Relaxed surfaces of MgPbI4 (C2/m)

Miller indices refer to the conventional cell with roughly a = 15.3 Å, b = 4.3 Å, c = 7.7 Å, beta = 118.5°. A slab's termination, or an adsorbate's site, needn't be the most stable one. Unless it was free, the lattice is the bulk crystal's, which may come from another functional.

A (100) slab (8 I, 2 Mg and 2 Pb atoms), relaxed in r2SCAN+rVV10:
12
Lattice="4.2595 0 0 0 7.6592 0 0 0 24.6763" pbc="T T F"
I 0 2.677 6.987
I 2.13 6.91 7.121
Mg 0 0.388 8.83
Pb 2.13 4.206 8.815
I 2.13 1.523 10.553
I 0 5.733 10.638
I 2.13 6.707 14.039
I 0 3.257 14.123
Mg 2.13 4.393 15.846
Pb 0 0.574 15.861
I 0 5.53 17.555
I 2.13 2.104 17.69

A (40-1) slab (16 I, 4 Mg and 4 Pb atoms), relaxed in r2SCAN+rVV10 with the first 10 atoms held:
24
Lattice="4.2595 0 0 2.1297 13.4764 0 0 0 29.4613" pbc="T T F"
Pb 4.259 3.52 11.792
I 2.13 5.738 12.553
I 2.13 11.849 12.799
Mg 2.13 0.201 13.703
I 4.259 2.03 14.608
I 4.259 8.141 14.853
Pb 2.13 10.359 15.614
I 4.259 12.577 16.375
I 2.13 5.212 16.62
Mg 4.259 7.04 17.525
I 2.13 7.712 7.017
Pb 4.259 10.083 7.805
I 2.13 12.163 8.606
I 4.259 4.867 8.916
Mg 2.13 6.718 9.72
I 4.259 8.669 10.541
I 2.13 1.294 10.975
I 2.13 8.883 18.449
I 4.259 1.602 18.605
Pb 2.13 3.798 19.545
I 4.259 6.029 20.314
I 4.259 11.988 20.872
Mg 4.259 0.357 21.134
I 2.13 2.128 22.331

A (310) slab (20 I, 5 Mg and 5 Pb atoms), relaxed in r2SCAN+rVV10 with the first 14 atoms held:
30
Lattice="7.6592 0 0 -3.6393 9.2756 0 0 0 30.7002" pbc="T T F"
I -0.753 4.119 11.89
I -1.907 8.096 12.731
Pb 4.21 5.348 13.058
I 2.668 2.601 13.386
I 1.514 6.578 14.227
Mg 0.38 3.881 14.602
I 6.906 1.185 14.978
I -1.907 5.162 15.819
Pb 4.21 2.414 16.146
I -0.972 8.943 16.474
I 1.514 3.644 17.315
Mg 0.38 0.947 17.69
I 3.267 7.526 18.065
I 5.753 2.228 18.906
I 2.549 9.263 7.168
Mg 4.067 0.147 8.809
I -0.802 6.915 8.828
I 2.022 1.891 8.933
Pb 4.267 8.628 9.785
I 2.784 5.737 10.201
I 5.22 0.246 11.348
Mg 0.407 6.771 11.547
Pb 0.568 8.76 19.253
I -0.854 5.929 19.796
I 1.461 0.71 20.41
Mg 4.37 7.257 20.959
I 3.15 4.717 21.11
I 1.926 8.544 22.189
Pb 0.536 5.851 22.496
I -2.083 7.289 23.52

A (111) slab (20 I, 5 Mg and 5 Pb atoms), relaxed in r2SCAN+rVV10:
30
Lattice="7.937 0 0 2.369 8.4376 0 0 0 28.2174" pbc="T T F"
I 1.049 3.694 6.756
Pb 7.932 6.555 7.3
I 2.567 8.285 7.31
I 4.221 1.128 7.359
Mg 6.788 2.329 7.772
I 5.139 4.923 7.892
I 8.074 6.31 10.372
Pb 4.226 0.724 10.577
I 6.982 2.373 10.594
Mg 5.473 4.94 10.743
I 2.897 3.562 10.959
I 3.98 7.45 11.219
I 4.701 0.349 13.736
I 5.994 4.895 13.66
Pb 3.324 3.195 14.109
Mg 4.508 7.413 14.109
I 1.946 6.041 14.481
I 0.653 1.494 14.557
I 5.037 7.377 16.999
I 3.751 2.827 17.259
Mg 1.174 1.45 17.475
I 7.603 4.016 17.623
Pb 2.422 5.665 17.64
I 6.51 0.08 17.845
I 1.509 1.466 20.325
Mg 7.797 4.06 20.445
I 2.427 5.261 20.858
I 6.449 6.542 20.907
Pb 9.021 8.272 20.918
I 5.599 2.695 21.462

A (100) slab (12 I, 3 Mg and 3 Pb atoms), relaxed in r2SCAN+rVV10 with the first 6 atoms held:
18
Lattice="4.2595 0 0 0 7.6592 0 0 0 31.4005" pbc="T T F"
I 2.13 6.687 13.934
I 0 3.267 14.004
Pb 0 0.571 15.7
Mg 2.13 4.4 15.7
I 0 5.533 17.397
I 2.13 2.113 17.466
I 0 2.682 6.88
I 2.13 6.917 7.013
Mg 0 0.391 8.722
Pb 2.13 4.212 8.708
I 2.13 1.526 10.444
I 0 5.736 10.528
I 0 3.065 20.873
I 2.13 7.275 20.956
Mg 0 0.751 22.678
Pb 2.13 4.588 22.692
I 2.13 1.884 24.387
I 0 6.119 24.521
